Relaxed point defects in LaMg2 (Fd-3m)

Each is one defect in a periodic cell, named by the atoms that it adds and removes. Nearby atoms may have rearranged, and its site needn't be the most stable one. Unless it was free, the lattice is the bulk crystal's, which may come from another functional.

One interstitial H atom (HLa4Mg8), relaxed in r2SCAN with the lattice free:
13
Lattice="4.3701 -4.3825 0.0381 4.4363 4.4485 0.0362 0.0747 -0.0017 8.7892" pbc="T T T"
La 1.234 1.136 1.066
Mg 6.705 0.079 2.22
Mg 4.501 2.253 2.209
La 3.357 -1.053 3.349
Mg 0.094 0.027 4.355
Mg 2.303 2.254 4.381
La 5.573 1.13 5.464
Mg 4.475 -2.136 6.593
Mg 2.3 0.057 6.586
La 3.539 3.34 7.63
H 1.262 -0.515 8.23
Mg 2.331 -2.158 8.797
Mg 4.606 0.043 8.796
